Relaxed point defects in Zr3CdN (Pm-3m)

Each is one defect in a periodic cell, named by the atoms that it adds and removes. Nearby atoms may have rearranged, and its site needn't be the most stable one. Unless it was free, the lattice is the bulk crystal's, which may come from another functional.

One N vacancy (Cd10N9Zr30), relaxed in r2SCAN:
49
Lattice="8.9954 -4.4977 0 4.4977 8.9954 0 0 4.4977 8.9954" pbc="T T T"
Zr 6.752 -2.235 0.007
Zr 6.74 2.239 0.006
Zr 11.256 2.239 0.003
Zr 2.248 2.252 0.018
Cd 8.995 4.499 0.002
Zr 6.737 6.753 0.019
Zr 9.019 -2.241 2.247
Zr 6.747 0 2.249
N 6.765 2.242 2.248
Zr 9.014 2.232 2.242
N 11.252 2.265 2.241
Zr 2.252 4.47 2.24
Zr 11.257 4.516 2.242
Zr 4.498 6.747 2.249
N 11.225 6.753 2.249
Zr 2.246 0.028 2.257
Zr 4.474 2.241 2.251
Zr 6.734 4.48 2.256
N 6.738 6.73 2.257
Zr 8.977 6.763 2.256
Cd 9 0.001 4.499
Zr 2.25 2.246 4.479
Zr 6.741 2.235 4.491
Cd 4.499 4.494 4.499
Cd 8.996 4.496 4.495
Zr 2.258 6.74 4.478
Zr 6.734 6.757 4.495
Zr 11.251 6.757 4.492
Cd 4.492 9.001 4.499
Cd 8.993 8.994 4.506
Zr 6.751 0.001 6.747
N 6.747 2.249 6.747
Zr 4.489 2.254 6.741
Zr 2.249 4.498 6.747
Zr 6.742 4.496 6.746
N 2.248 6.744 6.725
Zr 4.49 6.747 6.75
N 6.743 6.75 6.748
Zr 8.995 6.747 6.747
N 11.248 6.743 6.745
Zr 6.744 9 6.741
Zr 4.505 11.244 6.743
Zr 9.004 2.244 6.752
Zr 11.247 4.493 6.752
N 6.747 11.247 6.768
Cd 8.994 0.004 8.994
Cd 4.493 4.496 8.994
Cd 8.997 4.499 8.987
Cd 4.503 8.99 8.994
